Relaxed structures from a DFT study of one Sb atom on free-standing pristine hexagonal bilayer SiO2

They can include metastable forms and reference structures, such as a clean host or a free molecule. Learned potentials proposed many of the starting structures, and made any amorphous part.

A slab (56 O, 1 Sb and 28 Si atoms, net moment 1 μB), relaxed in r2SCAN+rVV10:
85
Lattice="13.1546 4.5569 0 -10.5236 9.1137 0 0 0 18" pbc="T T F"
O -1.313 2.272 5.386
O 1.318 2.285 5.386
O 3.949 2.272 5.386
O 6.58 2.285 5.387
O -0.009 4.557 5.386
O 5.253 4.557 5.387
O 10.515 4.557 5.386
O -6.575 6.842 5.386
O -3.944 6.829 5.387
O -1.313 6.842 5.387
O 1.318 6.829 5.387
O 3.949 6.842 5.387
O 6.58 6.829 5.387
O 9.211 6.842 5.386
O -7.902 9.114 5.386
O -2.64 9.114 5.387
O 2.622 9.114 5.386
O 7.884 9.114 5.387
O -1.313 11.386 5.387
O 1.318 11.399 5.387
O 3.949 11.386 5.386
Si 2.63 1.519 5.923
Si -0.001 3.038 5.923
Si 5.261 3.038 5.923
Si -5.263 6.076 5.923
Si -0.001 6.076 5.923
Si 5.26 6.076 5.924
Si 10.522 6.076 5.923
Si -7.894 7.595 5.923
Si -2.632 7.595 5.924
Si 2.63 7.595 5.923
Si 7.891 7.595 5.923
Si -2.632 10.633 5.923
Si 2.63 10.633 5.923
Si -0.001 12.152 5.923
O 2.63 1.519 7.534
O -0.001 3.039 7.534
O 5.26 3.038 7.535
O -5.263 6.076 7.535
O -0.001 6.075 7.535
O 5.26 6.076 7.535
O 10.522 6.076 7.534
O -7.894 7.595 7.534
O -2.632 7.595 7.535
O 2.63 7.595 7.535
O 7.892 7.595 7.535
O -2.632 10.633 7.535
O 2.63 10.632 7.534
O -0.001 12.152 7.535
Si 2.63 1.52 9.146
Si -0.001 3.039 9.146
Si 5.261 3.038 9.147
Si -5.263 6.076 9.147
Si -0.001 6.076 9.147
Si 5.26 6.076 9.147
Si 10.522 6.076 9.146
Si -7.893 7.594 9.146
Si -2.632 7.595 9.147
Si 2.63 7.595 9.147
Si 7.891 7.595 9.147
Si -2.632 10.633 9.147
Si 2.63 10.632 9.146
Si -0.002 12.151 9.146
O -1.311 2.268 9.682
O 1.322 2.291 9.682
O 3.952 2.267 9.683
O 6.583 2.291 9.683
O -0.015 4.557 9.683
O 5.247 4.557 9.683
O 10.508 4.557 9.682
O -6.571 6.847 9.683
O -3.941 6.823 9.683
O -1.31 6.848 9.683
O 1.321 6.824 9.683
O 3.952 6.847 9.683
O 6.583 6.824 9.683
O 9.213 6.847 9.683
O -7.906 9.114 9.681
O -2.646 9.114 9.683
O 2.616 9.114 9.683
O 7.878 9.114 9.683
O -1.31 11.38 9.683
O 1.321 11.403 9.682
O 3.953 11.379 9.682
Sb 0.013 0.009 12.614

A slab (56 O, 1 Sb and 28 Si atoms, net moment 1 μB), relaxed in r2SCAN+rVV10:
85
Lattice="13.1546 4.5569 0 -10.5236 9.1137 0 0 0 18" pbc="T T F"
O -1.324 2.283 5.045
O 1.307 2.267 5.046
O 3.938 2.284 5.045
O -5.256 4.554 5.046
O 0.005 4.554 5.046
O 5.267 4.554 5.046
O 10.529 4.554 5.046
O -6.586 6.824 5.046
O -3.955 6.841 5.046
O -1.324 6.825 5.045
O 1.307 6.841 5.045
O 3.938 6.824 5.046
O 6.569 6.841 5.046
O 9.199 6.824 5.046
O -7.887 9.111 5.045
O -2.626 9.111 5.046
O 2.637 9.111 5.046
O -3.955 11.382 5.046
O -1.324 11.397 5.046
O 1.307 11.381 5.046
O 3.938 11.398 5.046
Si 2.628 1.516 5.582
Si -0.004 3.035 5.581
Si 5.258 3.035 5.583
Si -5.266 6.073 5.583
Si -0.004 6.074 5.581
Si 5.258 6.073 5.583
Si 10.52 6.073 5.582
Si -7.897 7.592 5.583
Si -2.635 7.592 5.582
Si 2.627 7.592 5.583
Si 7.889 7.592 5.583
Si -2.635 10.63 5.583
Si 2.627 10.63 5.583
Si -0.004 12.149 5.583
O 2.629 1.515 7.193
O -0.005 3.034 7.193
O 5.257 3.035 7.194
O -5.266 6.073 7.194
O -0.004 6.077 7.193
O 5.258 6.073 7.195
O 10.519 6.072 7.194
O -7.897 7.592 7.194
O -2.634 7.592 7.194
O 2.626 7.591 7.194
O 7.889 7.592 7.194
O -2.635 10.63 7.194
O 2.627 10.63 7.194
O -0.004 12.149 7.194
Si 2.628 1.515 8.805
Si -0.004 3.034 8.804
Si 5.258 3.035 8.806
Si -5.266 6.073 8.806
Si -0.004 6.075 8.804
Si 5.258 6.073 8.806
Si 10.519 6.072 8.805
Si -7.897 7.592 8.806
Si -2.635 7.592 8.806
Si 2.627 7.592 8.806
Si 7.889 7.592 8.806
Si -2.635 10.63 8.806
Si 2.627 10.63 8.806
Si -0.004 12.149 8.806
O -1.317 2.27 9.341
O 1.315 2.28 9.339
O 3.946 2.27 9.343
O 6.577 2.281 9.342
O -0.01 4.555 9.337
O 5.252 4.554 9.343
O 10.513 4.554 9.343
O -6.578 6.837 9.342
O -3.947 6.827 9.342
O -1.316 6.838 9.343
O 1.315 6.827 9.343
O 3.945 6.838 9.343
O 6.576 6.827 9.343
O 9.207 6.837 9.343
O -7.902 9.111 9.343
O -2.642 9.111 9.342
O 2.621 9.111 9.342
O 7.883 9.111 9.343
O -1.316 11.384 9.343
O 1.315 11.395 9.343
O 3.946 11.384 9.343
Sb 0.235 3.292 12.955

A slab (56 O, 1 Sb and 28 Si atoms, net moment 1 μB), relaxed in r2SCAN+rVV10:
85
Lattice="13.1546 4.5569 0 -10.5236 9.1137 0 0 0 18" pbc="T T F"
O -1.318 2.281 5.437
O 1.313 2.278 5.438
O 3.944 2.281 5.438
O 6.574 2.278 5.438
O -5.262 4.558 5.438
O 0 4.558 5.438
O 5.262 4.558 5.438
O 10.524 4.558 5.438
O -6.58 6.834 5.438
O -3.949 6.838 5.438
O -1.318 6.835 5.438
O 1.313 6.838 5.438
O 3.943 6.834 5.438
O 6.574 6.838 5.438
O 9.205 6.834 5.438
O -7.893 9.115 5.437
O -2.631 9.114 5.438
O 2.631 9.114 5.438
O -1.318 11.394 5.438
O 1.313 11.391 5.437
O 3.944 11.395 5.438
Si 2.629 1.52 5.974
Si -0.002 3.039 5.974
Si 5.26 3.039 5.975
Si -5.264 6.077 5.975
Si -0.002 6.077 5.975
Si 5.26 6.077 5.975
Si 10.522 6.077 5.974
Si -7.895 7.596 5.974
Si -2.633 7.596 5.975
Si 2.629 7.596 5.975
Si 7.891 7.596 5.975
Si -2.633 10.633 5.975
Si 2.629 10.633 5.974
Si -0.002 12.152 5.974
O 2.629 1.52 7.586
O -0.002 3.039 7.586
O 5.26 3.039 7.586
O -5.264 6.077 7.586
O -0.002 6.076 7.586
O 5.26 6.077 7.586
O 10.521 6.077 7.586
O -7.894 7.596 7.586
O -2.633 7.596 7.586
O 2.629 7.596 7.586
O 7.891 7.595 7.586
O -2.633 10.634 7.586
O 2.629 10.633 7.586
O -0.002 12.152 7.586
Si 2.63 1.521 9.197
Si -0.002 3.04 9.197
Si 5.26 3.039 9.198
Si -5.264 6.077 9.198
Si -0.002 6.077 9.198
Si 5.26 6.077 9.198
Si 10.521 6.077 9.197
Si -7.894 7.595 9.197
Si -2.633 7.596 9.198
Si 2.629 7.595 9.198
Si 7.891 7.596 9.198
Si -2.633 10.633 9.198
Si 2.629 10.632 9.197
Si -0.003 12.152 9.197
O -1.319 2.282 9.733
O 1.314 2.28 9.733
O 3.944 2.281 9.734
O 6.574 2.278 9.734
O -5.262 4.558 9.734
O -0.001 4.558 9.734
O 5.262 4.558 9.734
O 10.522 4.557 9.733
O -6.58 6.834 9.735
O -3.949 6.837 9.734
O -1.318 6.835 9.734
O 1.313 6.838 9.734
O 3.943 6.834 9.734
O 6.574 6.838 9.734
O 9.205 6.835 9.734
O -7.891 9.115 9.733
O -2.632 9.115 9.734
O 2.631 9.114 9.734
O -1.319 11.394 9.734
O 1.312 11.389 9.733
O 3.944 11.393 9.733
Sb 13.151 4.557 12.563

A slab (56 O, 1 Sb and 28 Si atoms, net moment 1 μB), relaxed in r2SCAN+rVV10:
85
Lattice="13.1546 4.5569 0 -10.5236 9.1137 0 0 0 18" pbc="T T F"
O 3.947 2.303 6.816
O -0.001 4.57 6.816
O -6.566 6.83 6.816
O 9.186 6.826 6.816
O 2.649 9.1 6.816
O -1.328 11.386 6.816
O -1.337 2.302 6.876
O 1.317 2.293 6.876
O -5.252 4.558 6.859
O 5.288 4.56 6.852
O 10.508 4.552 6.876
O -3.943 6.834 6.852
O -1.317 6.84 6.852
O 1.309 6.844 6.859
O 3.934 6.812 6.853
O 6.561 6.858 6.852
O -7.863 9.12 6.876
O -2.636 9.112 6.851
O -3.953 11.383 6.859
O 1.304 11.363 6.876
O 3.958 11.382 6.875
Si 2.65 1.538 7.388
Si 5.262 3.042 7.387
Si -0.007 3.065 7.388
Si -5.259 6.078 7.387
Si -0.004 6.078 7.387
Si 5.261 6.077 7.39
Si 10.495 6.084 7.388
Si -7.867 7.587 7.388
Si -2.632 7.595 7.39
Si 2.632 7.592 7.387
Si 7.888 7.595 7.387
Si -2.633 10.63 7.387
Si 2.637 10.606 7.388
Si -0.021 12.133 7.388
Sb -0.001 0 8.999
O 2.732 1.586 9
O 5.246 3.038 9
O -0.007 3.159 9
O -5.271 6.087 9
O -0.007 6.062 9
O 5.262 6.077 9
O 10.413 6.131 9
O -7.785 7.539 9
O -2.631 7.596 9
O 2.635 7.607 9
O 7.899 7.584 9
O 2.638 10.511 9
O -2.619 10.635 9
O -0.104 12.085 9
Si 2.65 1.538 10.612
Si 5.261 3.042 10.613
Si -0.008 3.064 10.612
Si -5.259 6.077 10.614
Si -0.004 6.078 10.614
Si 5.261 6.077 10.611
Si 10.496 6.084 10.612
Si -7.867 7.587 10.612
Si -2.632 7.595 10.611
Si 2.632 7.592 10.614
Si 7.889 7.594 10.614
Si -2.633 10.63 10.613
Si 2.637 10.606 10.612
Si -0.021 12.133 10.611
O -1.332 2.294 11.124
O 1.321 2.301 11.124
O 6.576 2.28 11.141
O -5.264 4.557 11.142
O 5.275 4.56 11.148
O 10.499 4.551 11.124
O -3.937 6.822 11.148
O 1.315 6.833 11.142
O 3.941 6.823 11.148
O 6.568 6.846 11.149
O -1.31 6.851 11.148
O -7.873 9.119 11.124
O -2.648 9.112 11.148
O 1.309 11.371 11.124
O 3.962 11.375 11.125
O 3.952 2.293 11.184
O -0.012 4.57 11.184
O -6.561 6.838 11.184
O 9.192 6.835 11.184
O 2.637 9.101 11.184
O -1.323 11.377 11.184

A slab (56 O and 28 Si atoms), relaxed in r2SCAN+rVV10:
84
Lattice="13.1546 4.5569 0 -10.5236 9.1137 0 0 0 18" pbc="T T F"
O 1.297 2.249 6.852
O -1.334 2.264 6.852
O 3.928 2.264 6.852
O -0.006 4.535 6.852
O 5.256 4.535 6.852
O 10.518 4.535 6.852
O -6.595 6.806 6.852
O -3.964 6.82 6.852
O -1.333 6.806 6.852
O 1.297 6.82 6.852
O 3.928 6.806 6.852
O 6.559 6.82 6.852
O 9.19 6.806 6.852
O -7.898 9.092 6.852
O -2.637 9.092 6.852
O 2.625 9.091 6.852
O 7.887 9.091 6.852
O -3.965 11.363 6.852
O -1.334 11.377 6.852
O 1.297 11.363 6.852
O 3.928 11.377 6.852
Si 2.617 1.497 7.388
Si -0.014 3.016 7.388
Si 5.248 3.016 7.389
Si -5.276 6.054 7.389
Si -0.014 6.054 7.389
Si 5.248 6.054 7.389
Si 10.509 6.054 7.388
Si -7.907 7.573 7.388
Si -2.645 7.573 7.389
Si 2.617 7.573 7.389
Si 7.879 7.573 7.389
Si -2.645 10.611 7.389
Si 2.617 10.61 7.388
Si -0.014 12.129 7.388
O 2.617 1.497 9
O -0.014 3.016 9
O 5.247 3.016 9
O -5.276 6.054 9
O -0.014 6.053 9
O 5.248 6.054 9
O 10.509 6.053 9
O -7.906 7.572 9
O -2.645 7.573 9
O 2.617 7.573 9
O 7.879 7.572 9
O -2.645 10.611 9
O 2.618 10.61 9
O -0.015 12.13 9
Si 2.618 1.497 10.611
Si -0.014 3.017 10.611
Si 5.248 3.016 10.612
Si -5.276 6.053 10.612
Si -0.014 6.054 10.612
Si 5.248 6.054 10.612
Si 10.509 6.054 10.611
Si -7.906 7.572 10.611
Si -2.645 7.573 10.612
Si 2.617 7.572 10.612
Si 7.879 7.573 10.612
Si -2.645 10.61 10.612
Si 2.617 10.61 10.611
Si -0.015 12.129 10.611
O -1.316 2.233 11.147
O 3.946 2.232 11.148
O 1.316 2.282 11.147
O 6.577 2.281 11.148
O -0.042 4.535 11.148
O 5.219 4.535 11.148
O 10.48 4.535 11.147
O -6.577 6.838 11.148
O -3.946 6.788 11.148
O -1.315 6.838 11.148
O 1.316 6.788 11.148
O 3.947 6.838 11.148
O 6.577 6.788 11.148
O 9.208 6.838 11.148
O -7.934 9.092 11.147
O -2.674 9.092 11.148
O 2.589 9.091 11.148
O 7.85 9.091 11.148
O -1.315 11.345 11.148
O 3.947 11.344 11.147
O 1.315 11.393 11.146
